Relaxed structures: Fm-3m CsF(100) on I-42d ZnSnAs2(100)

4 cells of CsF(100) on 1 of ZnSnAs2(100), with [001] along [010]; the film is strained by −1.6% and −1.7% in the plane and +1.0% along its normal. The learned potential PET-MAD placed the film on the substrate, for up to three pairs of terminations. DFT then relaxed up to 6 Å on each side of the interface, with the rest of the substrate held and the rest of the film rigid, and the same atoms of each slab alone.

The interface (32 As, 28 Cs, 28 F, 16 Sn and 16 Zn atoms), relaxed in r2SCAN+rVV10:
120
Lattice="5.8506 0 0 0 11.709 0 0 0 57.6" pbc="T T F"
Sn 5.369 6.289 6.806
Zn 5.843 0.044 8.464
As 1.626 1.674 8.586
As 4.205 10.082 8.607
As 4.992 4.964 9.003
As 0.973 6.69 8.983
Sn 2.871 0.051 10.215
Zn 0.171 2.835 10.185
Zn 3.015 5.795 10.277
Sn 5.757 8.783 10.297
As 1.502 4.369 11.594
As 4.541 1.495 11.685
As 4.187 7.327 11.784
As 1.461 10.225 11.854
Zn 0 0 13.186
Sn 2.925 2.927 13.186
Sn 0 5.854 13.186
Zn 2.925 8.782 13.186
As 4.388 10.245 14.511
As 1.325 1.464 14.648
As 1.6 7.318 14.648
As 4.388 4.391 14.786
Sn 2.925 0 16.111
Zn 0 2.927 16.111
Zn 2.925 5.854 16.111
Sn 0 8.782 16.111
As 1.463 4.391 17.436
As 4.526 1.464 17.574
As 4.25 7.318 17.574
As 1.463 10.245 17.711
Zn 0 0 19.036
Sn 2.925 2.927 19.036
Sn 0 5.854 19.036
Zn 2.925 8.782 19.036
As 4.388 10.245 20.361
As 1.325 1.464 20.499
As 1.6 7.318 20.499
As 4.388 4.391 20.637
Sn 2.925 0 21.962
Zn 0 2.927 21.962
Zn 2.925 5.854 21.962
Sn 0 8.782 21.962
As 1.463 4.391 23.287
As 4.526 1.464 23.424
As 4.25 7.318 23.424
As 1.463 10.245 23.562
Zn 0 0 24.887
Sn 2.925 2.927 24.887
Sn 0 5.854 24.887
Zn 2.925 8.782 24.887
As 4.42 10.204 26.167
As 1.325 1.473 26.344
As 1.604 7.319 26.341
As 4.36 4.408 26.502
Sn 2.931 11.643 27.727
Zn 0.046 2.98 27.808
Sn 5.803 8.716 27.824
Zn 2.911 5.92 27.879
As 4.633 1.267 29.312
As 1.133 4.707 29.335
As 4.489 7.107 29.389
As 1.298 10.407 29.375
Sn 2.86 3.005 29.702
Zn 2.921 8.762 30.023
F 2.96 2.966 31.873
F 2.875 8.803 32.095
Cs 5.815 8.778 32.543
Cs 0.001 2.952 32.604
Cs 2.896 5.905 32.574
Cs 2.919 11.702 32.566
F 5.846 0.034 32.985
F 5.819 5.842 33.023
F 2.905 0.025 35.625
F 5.832 2.938 35.633
F 2.896 5.86 35.637
Cs 2.894 8.795 35.612
F 5.817 8.795 35.634
Cs 2.906 2.944 35.684
Cs 5.83 0.002 35.758
Cs 5.822 5.878 35.779
Cs 2.902 0.011 38.69
F 5.827 0.011 38.69
F 2.902 2.939 38.69
Cs 5.827 2.939 38.69
Cs 2.902 5.866 38.69
F 5.827 5.866 38.69
F 2.902 8.793 38.69
Cs 5.827 8.793 38.69
F 2.902 0.011 41.694
Cs 5.827 0.011 41.694
Cs 2.902 2.939 41.694
F 5.827 2.939 41.694
F 2.902 5.866 41.694
Cs 5.827 5.866 41.694
Cs 2.902 8.793 41.694
F 5.827 8.793 41.694
Cs 2.902 0.011 44.698
F 5.827 0.011 44.698
F 2.902 2.939 44.698
Cs 5.827 2.939 44.698
Cs 2.902 5.866 44.698
F 5.827 5.866 44.698
F 2.902 8.793 44.698
Cs 5.827 8.793 44.698
Cs 5.834 0.019 47.711
Cs 2.909 2.946 47.711
Cs 5.834 5.873 47.711
Cs 2.909 8.8 47.711
F 2.902 0.019 47.787
F 5.827 2.946 47.787
F 2.902 5.874 47.787
F 5.827 8.801 47.787
F 5.823 0.012 50.629
F 2.898 2.939 50.629
F 5.823 5.866 50.629
F 2.898 8.793 50.629
Cs 2.901 0.012 50.754
Cs 5.826 2.939 50.754
Cs 2.901 5.866 50.754
Cs 5.826 8.793 50.754

The strained slab of Fm-3m CsF(100) alone (28 Cs and 28 F atoms), relaxed in r2SCAN+rVV10:
56
Lattice="5.8506 0 0 0 11.709 0 0 0 32" pbc="T T F"
Cs 2.9 0.017 6.928
Cs 5.829 2.94 6.934
Cs 2.901 5.866 6.927
Cs 5.826 8.796 6.928
F 5.823 0.017 7.05
F 2.902 2.941 7.047
F 5.824 5.865 7.047
F 2.898 8.797 7.043
F 2.891 0.017 9.907
F 5.824 2.941 9.91
F 2.894 5.871 9.908
F 5.819 8.795 9.909
Cs 5.822 0.012 9.994
Cs 2.903 2.941 9.983
Cs 5.824 5.866 9.995
Cs 2.898 8.795 9.974
Cs 2.902 0.006 13.008
F 5.827 0.006 13.008
F 2.902 2.934 13.008
Cs 5.827 2.934 13.008
Cs 2.902 5.861 13.008
F 5.827 5.861 13.008
F 2.902 8.788 13.008
Cs 5.827 8.788 13.008
F 2.902 0.006 16.013
Cs 5.827 0.006 16.013
Cs 2.902 2.934 16.013
F 5.827 2.934 16.013
F 2.902 5.861 16.013
Cs 5.827 5.861 16.013
Cs 2.902 8.788 16.013
F 5.827 8.788 16.013
Cs 2.902 0.006 19.017
F 5.827 0.006 19.017
F 2.902 2.934 19.017
Cs 5.827 2.934 19.017
Cs 2.902 5.861 19.017
F 5.827 5.861 19.017
F 2.902 8.788 19.017
Cs 5.827 8.788 19.017
Cs 5.834 0.014 22.03
Cs 2.909 2.941 22.03
Cs 5.834 5.868 22.03
Cs 2.909 8.795 22.03
F 2.902 0.014 22.106
F 5.827 2.941 22.106
F 2.902 5.869 22.106
F 5.827 8.796 22.106
F 5.823 0.007 24.948
F 2.898 2.934 24.948
F 5.823 5.861 24.948
F 2.898 8.788 24.948
Cs 2.901 0.007 25.073
Cs 5.826 2.934 25.073
Cs 2.901 5.861 25.073
Cs 5.826 8.789 25.073

The interface (32 As, 28 Cs, 28 F, 16 Sn and 16 Zn atoms), relaxed in r2SCAN+rVV10:
120
Lattice="5.8506 0 0 0 11.709 0 0 0 60.48" pbc="T T F"
As 1.032 0.709 7.706
As 5.17 10.6 7.732
Sn 0.461 8.628 9.268
Sn 3.039 11.505 9.251
Zn 0.359 2.326 9.4
Zn 2.297 6.576 9.677
As 1.407 4.38 10.433
As 4.421 1.465 10.738
As 4.326 7.476 10.659
As 1.544 10.243 11.006
Sn 5.789 5.855 12.122
Zn 5.836 0.019 12.169
Sn 2.889 2.984 12.164
Zn 2.964 8.775 12.235
As 4.388 10.245 13.497
As 1.325 1.464 13.634
As 1.6 7.318 13.634
As 4.388 4.391 13.772
Sn 2.925 0 15.097
Zn 0 2.927 15.097
Zn 2.925 5.854 15.097
Sn 0 8.782 15.097
As 1.463 4.391 16.422
As 4.526 1.464 16.559
As 4.25 7.318 16.559
As 1.463 10.245 16.697
Zn 0 0 18.022
Sn 2.925 2.927 18.022
Sn 0 5.854 18.022
Zn 2.925 8.782 18.022
As 4.388 10.245 19.347
As 1.325 1.464 19.485
As 1.6 7.318 19.485
As 4.388 4.391 19.622
Sn 2.925 0 20.947
Zn 0 2.927 20.947
Zn 2.925 5.854 20.947
Sn 0 8.782 20.947
As 1.463 4.391 22.273
As 4.526 1.464 22.41
As 4.25 7.318 22.41
As 1.463 10.245 22.548
Zn 0 0 23.873
Sn 2.925 2.927 23.873
Sn 0 5.854 23.873
Zn 2.925 8.782 23.873
As 4.388 10.245 25.198
As 1.325 1.464 25.335
As 1.6 7.318 25.335
As 4.388 4.391 25.473
Zn 5.789 2.898 26.744
Zn 2.926 5.858 26.815
Sn 0.04 8.849 26.806
Sn 2.989 11.703 26.84
As 1.369 4.365 27.983
As 4.351 7.324 28.221
As 4.442 1.603 28.33
As 1.517 10.245 28.543
Zn 0.621 0.723 29.316
Zn 2.546 8.186 29.539
Sn 2.462 2.759 29.728
Sn 5.721 5.658 29.71
As 1.884 6.585 31.244
As 3.591 4.766 31.252
Cs 2.706 2.65 34.588
Cs 5.632 5.571 34.594
Cs 2.677 8.488 34.616
Cs 5.612 11.42 34.606
F 5.634 2.63 34.656
F 2.707 5.562 34.737
F 5.598 8.504 34.68
F 2.687 11.425 34.663
F 2.685 2.642 37.572
Cs 5.61 2.654 37.605
Cs 2.681 5.572 37.637
F 5.607 5.574 37.59
F 2.662 8.506 37.592
Cs 5.589 8.496 37.617
Cs 2.671 11.43 37.615
F 5.597 11.431 37.571
Cs 2.67 2.65 40.612
F 5.596 2.65 40.612
F 2.67 5.577 40.612
Cs 5.596 5.577 40.612
Cs 2.67 8.504 40.612
F 5.596 8.504 40.612
F 2.67 11.431 40.612
Cs 5.596 11.431 40.612
F 2.67 2.65 43.616
Cs 5.596 2.65 43.616
Cs 2.67 5.577 43.616
F 5.596 5.577 43.616
F 2.67 8.504 43.616
Cs 5.596 8.504 43.616
Cs 2.67 11.431 43.616
F 5.596 11.431 43.616
Cs 2.67 2.65 46.621
F 5.596 2.65 46.621
F 2.67 5.577 46.621
Cs 5.596 5.577 46.621
Cs 2.67 8.504 46.621
F 5.596 8.504 46.621
F 2.67 11.431 46.621
Cs 5.596 11.431 46.621
Cs 5.603 2.657 49.633
Cs 2.677 5.584 49.633
Cs 5.603 8.511 49.633
Cs 2.677 11.439 49.633
F 2.67 2.658 49.709
F 5.596 5.585 49.709
F 2.67 8.512 49.709
F 5.596 11.439 49.709
F 5.592 2.65 52.551
F 2.666 5.577 52.551
F 5.592 8.505 52.551
F 2.666 11.432 52.551
Cs 2.669 2.65 52.676
Cs 5.595 5.577 52.676
Cs 2.669 8.505 52.676
Cs 5.595 11.432 52.676
